Relaxed structures: Fdd2 Ba3P4(010) on P63mc ZnO(11-20)

2 cells of Ba3P4(010) on 3 of ZnO(11-20), with [101] along [1-101]; the film is strained by +0.2% and −4.9% in the plane and +2.1% along its normal. The learned potential PET-MAD placed the film on the substrate, for up to three pairs of terminations. DFT then relaxed up to 6 Å on each side of the interface, with the rest of the substrate held and the rest of the film rigid, and the same atoms of each slab alone.

The interface (30 Ba, 84 O, 40 P and 84 Zn atoms), relaxed in r2SCAN+rVV10:
238
Lattice="5.2019 5.5981 0 -10.4037 5.5981 0 0 0 60.48" pbc="T T F"
O -4.56 4.628 7.923
O 0.642 4.628 7.923
O -7.161 6.578 7.92
O -1.959 6.578 7.92
O 3.242 6.578 7.92
O -4.56 10.227 7.923
Zn -0.137 0.711 8.166
Zn -7.939 4.895 8.168
Zn -2.737 4.895 8.168
Zn 2.465 4.895 8.168
Zn -5.339 6.309 8.166
Zn -0.137 6.309 8.166
O 0.631 1.844 9.542
Zn -2.601 1.911 9.491
Zn -5.202 3.692 9.489
Zn 0 3.692 9.489
O -1.97 3.761 9.541
O 3.232 3.761 9.541
O -4.571 7.442 9.542
O 0.631 7.442 9.542
Zn -7.803 7.509 9.491
Zn -2.601 7.509 9.491
Zn -5.202 9.29 9.489
O -1.97 9.359 9.541
O -4.584 4.651 11.139
O 0.618 4.651 11.139
O -7.186 6.548 11.138
O -1.984 6.548 11.138
O 3.218 6.548 11.138
O -4.584 10.249 11.139
Zn -0.009 0.916 11.172
Zn -7.811 4.683 11.174
Zn -2.61 4.683 11.174
Zn 2.592 4.683 11.174
Zn -5.211 6.514 11.172
Zn -0.009 6.514 11.172
Zn -2.599 1.866 12.761
O 0.627 1.866 12.761
Zn -5.2 3.732 12.761
O -1.974 3.732 12.761
Zn 0.002 3.732 12.761
O 3.228 3.732 12.761
Zn -7.801 7.464 12.761
O -4.574 7.464 12.761
Zn -2.599 7.464 12.761
O 0.627 7.464 12.761
Zn -5.2 9.33 12.761
O -1.974 9.33 12.761
Zn 0.002 0.933 14.377
Zn -7.801 4.665 14.377
O -4.574 4.665 14.377
Zn -2.599 4.665 14.377
O 0.627 4.665 14.377
Zn 2.603 4.665 14.377
O -7.175 6.531 14.377
Zn -5.2 6.531 14.377
O -1.974 6.531 14.377
Zn 0.002 6.531 14.377
O 3.228 6.531 14.377
O -4.574 10.263 14.377
Zn -2.599 1.866 15.993
O 0.627 1.866 15.993
Zn -5.2 3.732 15.993
O -1.974 3.732 15.993
Zn 0.002 3.732 15.993
O 3.228 3.732 15.993
Zn -7.801 7.464 15.993
O -4.574 7.464 15.993
Zn -2.599 7.464 15.993
O 0.627 7.464 15.993
Zn -5.2 9.33 15.993
O -1.974 9.33 15.993
Zn 0.002 0.933 17.609
Zn -7.801 4.665 17.609
O -4.574 4.665 17.609
Zn -2.599 4.665 17.609
O 0.627 4.665 17.609
Zn 2.603 4.665 17.609
O -7.175 6.531 17.609
Zn -5.2 6.531 17.609
O -1.974 6.531 17.609
Zn 0.002 6.531 17.609
O 3.228 6.531 17.609
O -4.574 10.263 17.609
Zn -2.599 1.866 19.225
O 0.627 1.866 19.225
Zn -5.2 3.732 19.225
O -1.974 3.732 19.225
Zn 0.002 3.732 19.225
O 3.228 3.732 19.225
Zn -7.801 7.464 19.225
O -4.574 7.464 19.225
Zn -2.599 7.464 19.225
O 0.627 7.464 19.225
Zn -5.2 9.33 19.225
O -1.974 9.33 19.225
Zn 0.002 0.933 20.841
Zn -7.801 4.665 20.841
O -4.574 4.665 20.841
Zn -2.599 4.665 20.841
O 0.627 4.665 20.841
Zn 2.603 4.665 20.841
O -7.175 6.531 20.841
Zn -5.2 6.531 20.841
O -1.974 6.531 20.841
Zn 0.002 6.531 20.841
O 3.228 6.531 20.841
O -4.574 10.263 20.841
Zn -2.599 1.866 22.457
O 0.627 1.866 22.457
Zn -5.2 3.732 22.457
O -1.974 3.732 22.457
Zn 0.002 3.732 22.457
O 3.228 3.732 22.457
Zn -7.801 7.464 22.457
O -4.574 7.464 22.457
Zn -2.599 7.464 22.457
O 0.627 7.464 22.457
Zn -5.2 9.33 22.457
O -1.974 9.33 22.457
Zn -5.245 6.544 24.05
Zn -0.002 6.494 24.033
Zn 0.009 0.922 24.069
O 0.639 4.641 24.066
Zn -7.806 4.677 24.085
O -4.593 4.686 24.054
Zn -2.618 4.668 24.05
Zn 2.615 4.676 24.064
O -1.976 6.529 24.053
O 3.237 6.539 24.086
O -7.214 6.553 24.11
O -4.578 10.248 24.094
Zn -5.231 3.67 25.593
O -1.962 3.717 25.63
Zn 0.008 3.657 25.626
O 0.65 7.44 25.605
O -4.607 7.486 25.646
Zn -2.644 7.517 25.601
O 0.608 1.782 25.742
Zn -2.583 1.851 25.728
O 3.205 3.772 25.695
Zn -5.23 9.351 25.718
Zn -7.812 7.498 25.76
O -2.008 9.387 25.769
O -4.565 4.643 27.189
Zn -2.588 4.702 27.2
Zn 0.016 6.412 27.178
Zn -5.226 6.472 27.215
O -1.947 6.553 27.163
O 0.606 4.562 27.28
Zn 2.579 4.721 27.33
Zn -0.017 0.838 27.371
Zn -7.894 4.814 27.378
O -7.175 6.619 27.405
O 3.193 6.626 27.444
O -4.633 10.133 27.459
Zn -5.468 3.6 28.493
Zn -0.177 3.377 28.616
Zn -2.497 7.746 28.571
O 0.418 7.507 28.672
O -1.988 3.855 28.834
O -4.261 7.147 28.77
Zn -5.346 8.737 28.79
O 3.256 3.838 28.862
O 0.683 1.738 28.988
Zn -2.889 2.021 28.995
O -7.242 3.932 29.069
Zn -7.779 7.579 29.207
Ba -3.365 5.176 30.648
Ba 4.37 5.518 30.68
P -6.022 7.501 30.969
P -3.025 1.865 31.322
Ba -7.412 4.845 31.719
P -4.803 2.72 32.32
P -1.633 7.316 32.271
P 0.972 1.809 32.543
P -7.4 8.314 32.509
Ba 0.731 5.042 32.593
P -2.166 5.65 33.648
P -9.911 5.558 33.683
Ba -4.532 7.821 33.914
Ba -1.817 2.351 34.08
Ba -8.365 7.756 35.543
Ba -0.637 7.91 35.452
P -5.975 5.563 35.727
P 1.788 5.598 35.691
P -2.933 1.702 37.017
P -5.534 7.3 37.017
P -0.871 2.626 37.133
Ba -3.228 4.974 37.088
Ba 4.575 4.974 37.088
P -3.472 8.224 37.133
P 0.702 1.824 38.486
P -1.899 7.422 38.486
Ba -7.234 5.064 38.644
Ba 0.569 5.064 38.644
Ba -2.036 2.266 40.181
Ba -4.637 7.864 40.181
P -4.498 4.623 40.342
P 3.304 4.623 40.342
Ba 1.971 2.177 41.741
P -6.077 5.423 41.691
P 1.726 5.423 41.691
Ba -0.63 7.776 41.741
P -8.141 4.506 41.806
P -0.338 4.506 41.806
P -0.8 2.795 43.131
P -3.401 8.393 43.131
Ba -3.185 5.061 43.277
Ba 4.617 5.061 43.277
Ba -7.087 5.058 44.849
Ba 0.716 5.058 44.849
P -4.694 2.789 44.994
P -7.295 8.387 44.994
P -4.234 4.501 46.318
P 3.569 4.501 46.318
Ba -1.927 2.175 46.389
P -9.974 5.425 46.435
P -2.171 5.425 46.435
Ba -4.528 7.773 46.389
P -8.399 4.62 47.782
P -0.597 4.621 47.782
Ba 1.906 2.256 47.976
Ba -0.695 7.854 47.976
Ba -3.388 5.087 49.486
Ba 4.415 5.087 49.486
P -3.172 1.851 49.741
P -5.772 7.449 49.741
Ba -7.313 4.942 50.793
Ba 0.49 4.942 50.793
P 0.964 1.698 51.116
P -4.782 2.623 51.14
P -1.637 7.297 51.116
P -7.383 8.221 51.14
P -9.958 5.613 52.441
P -2.156 5.613 52.441
Ba -1.882 2.39 52.589
Ba -4.483 7.988 52.589

The strained slab of Fdd2 Ba3P4(010) alone (30 Ba and 40 P atoms), relaxed in r2SCAN+rVV10:
70
Lattice="5.2019 5.5981 0 -10.4037 5.5981 0 0 0 35.84" pbc="T T F"
Ba -3.436 5.154 7.034
Ba 4.366 5.154 7.032
P -3.155 1.881 7.234
P -5.756 7.479 7.234
P 0.976 1.765 8.561
P -4.725 2.63 8.611
P -1.625 7.363 8.562
P -7.327 8.229 8.611
Ba -7.042 5.07 8.804
Ba 0.763 5.071 8.807
P -9.954 5.637 9.898
P -2.151 5.637 9.9
Ba -1.868 2.328 10.159
Ba -4.469 7.926 10.159
Ba 2 2.243 11.701
Ba -0.601 7.842 11.701
P -5.993 5.59 11.89
P 1.81 5.59 11.891
P -2.936 1.716 13.197
P -5.537 7.314 13.197
P -0.874 2.64 13.314
Ba -3.231 4.989 13.268
Ba 4.572 4.989 13.268
P -3.475 8.238 13.314
P 0.699 1.838 14.667
P -1.902 7.436 14.667
Ba -7.237 5.078 14.825
Ba 0.566 5.078 14.825
Ba -2.039 2.28 16.362
Ba -4.64 7.878 16.362
P -4.502 4.637 16.523
P 3.301 4.637 16.523
Ba 1.967 2.192 17.922
P -6.08 5.437 17.872
P 1.723 5.437 17.872
Ba -0.634 7.79 17.922
P -8.144 4.52 17.987
P -0.341 4.52 17.987
P -0.803 2.809 19.312
P -3.404 8.407 19.312
Ba -3.189 5.076 19.458
Ba 4.614 5.076 19.458
Ba -7.09 5.072 21.03
Ba 0.713 5.072 21.03
P -4.697 2.804 21.175
P -7.298 8.402 21.175
P -4.237 4.515 22.499
P 3.566 4.515 22.499
Ba -1.93 2.19 22.57
P -9.977 5.439 22.615
P -2.174 5.439 22.615
Ba -4.531 7.788 22.57
P -8.403 4.635 23.963
P -0.6 4.635 23.963
Ba 1.903 2.271 24.157
Ba -0.698 7.869 24.157
Ba -3.391 5.101 25.667
Ba 4.412 5.101 25.667
P -3.175 1.865 25.922
P -5.776 7.463 25.922
Ba -7.316 4.956 26.974
Ba 0.486 4.956 26.974
P 0.961 1.713 27.297
P -4.785 2.637 27.321
P -1.64 7.311 27.297
P -7.386 8.235 27.321
P -9.962 5.627 28.622
P -2.159 5.627 28.622
Ba -1.885 2.405 28.77
Ba -4.486 8.002 28.77
